Relaxed point defects in Na3CuO2 (Ibam)

Each is one defect in a periodic cell, named by the atoms that it adds and removes. Nearby atoms may have rearranged, and its site needn't be the most stable one. Unless it was free, the lattice is the bulk crystal's, which may come from another functional.

One O vacancy (Cu12Na36O23), relaxed in r2SCAN:
71
Lattice="10.5029 0 0 2.6257 5.2022 8.8527 -15.7543 -10.4044 0" pbc="T T T"
Cu -10.49 -10.398 0
Cu -5.255 -10.382 0
O -9.162 -9.096 0
O -6.543 -6.496 0
O -1.291 -6.509 0
Cu -2.63 -5.213 0
Cu 2.632 -5.197 0
O -3.95 -3.906 0
O 1.306 -3.893 0
O -1.362 -1.349 0
O 3.945 -1.303 0
Na -10.461 -7.933 1.474
Na -5.258 -7.896 1.505
Na -7.859 -7.68 1.471
Na -5.244 -5.19 1.48
Na 0.009 -5.187 1.476
Na -2.624 -2.728 1.467
Na 2.629 -2.732 1.47
Na 0.006 -2.455 1.46
Na 5.262 -2.473 1.478
Na 2.673 -0.034 1.518
Na 7.897 -0.003 1.47
Na -2.525 -7.586 1.592
O -9.192 -6.503 2.946
Cu 0.029 0.027 2.905
O -3.939 -6.484 2.983
Cu -7.868 -5.196 2.951
Cu -2.62 -5.173 2.984
O -6.547 -3.887 2.952
O -1.295 -3.878 2.957
O 1.343 -1.305 2.952
O 6.58 -1.3 2.954
Cu 5.266 0.011 2.963
O 3.947 1.325 2.961
O 9.185 1.324 2.96
Na -7.872 -7.672 4.424
Na -5.245 -5.184 4.439
Na 0.009 -5.189 4.42
Na -2.624 -2.705 4.423
Na 2.636 -2.709 4.418
Na -5.246 -2.47 4.429
Na -0.002 -2.463 4.383
Na 2.635 0.013 4.432
Na 7.884 0.018 4.414
Na 5.261 2.493 4.435
Na 10.505 2.498 4.43
Na -13.13 -7.665 4.47
O -11.786 -6.507 5.901
O -6.549 -6.502 5.899
Cu -7.862 -5.191 5.889
Cu -2.597 -5.175 5.948
O -9.181 -3.877 5.892
O -3.943 -3.878 5.893
O -1.313 -1.282 5.87
O 3.937 -1.301 5.907
Cu 0.005 0.029 5.869
Cu 5.261 0.006 5.902
O 1.331 1.324 5.896
O 6.582 1.315 5.901
Na -10.456 -5.236 7.334
Na -2.632 -2.693 7.348
Na 0.101 -2.384 7.26
Na -5.232 -5.206 7.383
Na -7.835 -2.73 7.379
Na -5.234 -2.478 7.382
Na -2.618 0.013 7.373
Na 2.635 0.015 7.377
Na 0.002 2.474 7.386
Na 5.255 2.471 7.382
Na 2.632 2.747 7.393
Na 7.888 2.73 7.375
